Relaxed surfaces of TaRh19Ru8 (P3m1)

Miller indices refer to the conventional cell with roughly a = 5.4 Å, c = 15.2 Å. A slab's termination, or an adsorbate's site, needn't be the most stable one. Unless it was free, the lattice is the bulk crystal's, which may come from another functional.

A (0001) slab (19 Rh, 8 Ru and 1 Ta atoms), relaxed in RPBE with the first 12 atoms held:
28
Lattice="5.4803 0 0 -2.7401 4.7461 0 0 0 28.1084" pbc="T T F"
Ru 0 1.581 11.889
Ru 2.74 1.582 11.882
Ru -1.371 3.956 11.889
Ru 1.371 3.956 11.889
Ru 0 0 13.995
Ru 2.74 0.006 13.967
Ru 1.375 2.37 13.967
Ru 4.105 2.37 13.967
Rh 0 1.593 16.175
Rh 2.74 1.582 16.168
Rh -1.361 3.95 16.175
Rh 1.361 3.95 16.175
Rh 0 1.58 7.519
Rh 2.74 1.582 7.521
Rh -1.372 3.956 7.519
Rh 1.372 3.956 7.519
Rh 0 0 9.718
Rh 2.74 0 9.722
Rh -1.37 2.373 9.722
Rh 1.37 2.373 9.722
Rh 2.74 0 18.403
Rh -1.37 2.373 18.403
Rh 1.37 2.373 18.403
Ta 0 0 18.48
Rh 1.359 0.785 20.593
Rh 4.121 0.785 20.593
Rh 0 3.164 20.595
Rh 2.74 3.177 20.593

A (0001) slab with N added as an adsorbate (1 N, 19 Rh, 8 Ru and 1 Ta atoms), relaxed in RPBE with the first 20 atoms held:
29
Lattice="5.4803 0 0 -2.7401 4.7461 0 0 0 28.1084" pbc="T T F"
Rh 1.359 0.785 6.265
Rh 4.121 0.785 6.265
Rh 0 3.164 6.264
Rh 2.74 3.177 6.265
Ta 0 0 8.379
Rh 2.74 0 8.455
Rh -1.37 2.373 8.455
Rh 1.37 2.373 8.455
Rh 0 1.593 10.684
Rh 2.74 1.582 10.691
Rh -1.361 3.95 10.684
Rh 1.361 3.95 10.684
Ru 0 0 12.863
Ru 2.74 0.006 12.891
Ru 1.375 2.37 12.891
Ru 4.105 2.37 12.891
Ru 0 1.581 14.969
Ru 2.74 1.582 14.977
Ru -1.371 3.956 14.969
Ru 1.371 3.956 14.969
Rh 1.371 2.373 17.114
Rh 2.745 0.003 17.152
Rh 5.475 0.003 17.156
Rh 4.11 2.367 17.152
Rh -1.368 3.954 19.325
Rh -0.024 1.56 19.448
Rh 2.775 1.562 19.45
Rh 1.377 3.987 19.448
N 1.374 2.371 20.468

A (0001) slab with N added as an adsorbate (1 N, 19 Rh, 8 Ru and 1 Ta atoms), relaxed in RPBE with the first 20 atoms held:
29
Lattice="5.4803 0 0 -2.7401 4.7461 0 0 0 28.1084" pbc="T T F"
Rh 1.359 0.785 6.265
Rh 4.121 0.785 6.265
Rh 0 3.164 6.264
Rh 2.74 3.177 6.265
Ta 0 0 8.379
Rh 2.74 0 8.455
Rh -1.37 2.373 8.455
Rh 1.37 2.373 8.455
Rh 0 1.593 10.684
Rh 2.74 1.582 10.691
Rh -1.361 3.95 10.684
Rh 1.361 3.95 10.684
Ru 0 0 12.863
Ru 2.74 0.006 12.891
Ru 1.375 2.37 12.891
Ru 4.105 2.37 12.891
Ru 0 1.581 14.969
Ru 2.74 1.582 14.977
Ru -1.371 3.956 14.969
Ru 1.371 3.956 14.969
Rh 0 0 17.149
Rh 2.74 0.001 17.131
Rh 1.371 2.373 17.131
Rh 4.11 2.373 17.131
Rh 2.74 1.582 19.319
Rh 0 1.53 19.469
Rh -1.415 3.981 19.469
Rh 1.415 3.981 19.469
N 0 3.164 20.451

A (0001) slab with N added as an adsorbate (1 N, 19 Rh, 8 Ru and 1 Ta atoms), relaxed in RPBE with the first 20 atoms held:
29
Lattice="5.4803 0 0 -2.7401 4.7461 0 0 0 28.1084" pbc="T T F"
Rh 0 1.58 6.269
Rh 2.74 1.582 6.271
Rh -1.372 3.956 6.269
Rh 1.372 3.956 6.269
Rh 0 0 8.468
Rh 2.74 0 8.472
Rh -1.37 2.373 8.472
Rh 1.37 2.373 8.472
Ru 0 1.581 10.639
Ru 2.74 1.582 10.632
Ru -1.371 3.956 10.639
Ru 1.371 3.956 10.639
Ru 0 0 12.745
Ru 2.74 0.006 12.717
Ru 1.375 2.37 12.717
Ru 4.105 2.37 12.717
Rh 0 1.593 14.925
Rh 2.74 1.582 14.918
Rh -1.361 3.95 14.925
Rh 1.361 3.95 14.925
Ta 0 0 17.207
Rh 2.74 0 17.167
Rh 1.37 2.373 17.167
Rh 4.11 2.373 17.167
Rh 0 3.164 19.313
Rh 1.379 0.796 19.432
Rh 4.101 0.796 19.432
Rh 2.74 3.154 19.432
N 0 0 20.501

A (0001) slab with O added as an adsorbate (1 O, 19 Rh, 8 Ru and 1 Ta atoms), relaxed in RPBE with the first 20 atoms held:
29
Lattice="5.4803 0 0 -2.7401 4.7461 0 0 0 28.1084" pbc="T T F"
Rh 1.359 0.785 6.265
Rh 4.121 0.785 6.265
Rh 0 3.164 6.264
Rh 2.74 3.177 6.265
Ta 0 0 8.379
Rh 2.74 0 8.455
Rh -1.37 2.373 8.455
Rh 1.37 2.373 8.455
Rh 0 1.593 10.684
Rh 2.74 1.582 10.691
Rh -1.361 3.95 10.684
Rh 1.361 3.95 10.684
Ru 0 0 12.863
Ru 2.74 0.006 12.891
Ru 1.375 2.37 12.891
Ru 4.105 2.37 12.891
Ru 0 1.581 14.969
Ru 2.74 1.582 14.977
Ru -1.371 3.956 14.969
Ru 1.371 3.956 14.969
Rh 2.744 0.004 17.133
Rh 5.475 0.003 17.136
Rh 1.369 2.374 17.116
Rh 4.109 2.368 17.133
Rh -1.37 3.955 19.306
Rh -0.045 1.55 19.426
Rh 2.794 1.551 19.429
Rh 1.375 4.01 19.426
O 1.372 2.372 20.576

A (0001) slab with O added as an adsorbate (1 O, 19 Rh, 8 Ru and 1 Ta atoms), relaxed in RPBE with the first 20 atoms held:
29
Lattice="5.4803 0 0 -2.7401 4.7461 0 0 0 28.1084" pbc="T T F"
Rh 1.359 0.785 6.265
Rh 4.121 0.785 6.265
Rh 0 3.164 6.264
Rh 2.74 3.177 6.265
Ta 0 0 8.379
Rh 2.74 0 8.455
Rh -1.37 2.373 8.455
Rh 1.37 2.373 8.455
Rh 0 1.593 10.684
Rh 2.74 1.582 10.691
Rh -1.361 3.95 10.684
Rh 1.361 3.95 10.684
Ru 0 0 12.863
Ru 2.74 0.006 12.891
Ru 1.375 2.37 12.891
Ru 4.105 2.37 12.891
Ru 0 1.581 14.969
Ru 2.74 1.582 14.977
Ru -1.371 3.956 14.969
Ru 1.371 3.956 14.969
Rh 0 0 17.145
Rh -1.369 2.374 17.133
Rh 1.369 2.374 17.133
Rh 0 4.745 17.133
Rh 2.74 1.582 19.331
Rh 0 1.521 19.437
Rh -1.423 3.986 19.437
Rh 1.423 3.986 19.437
O 0 3.164 20.583
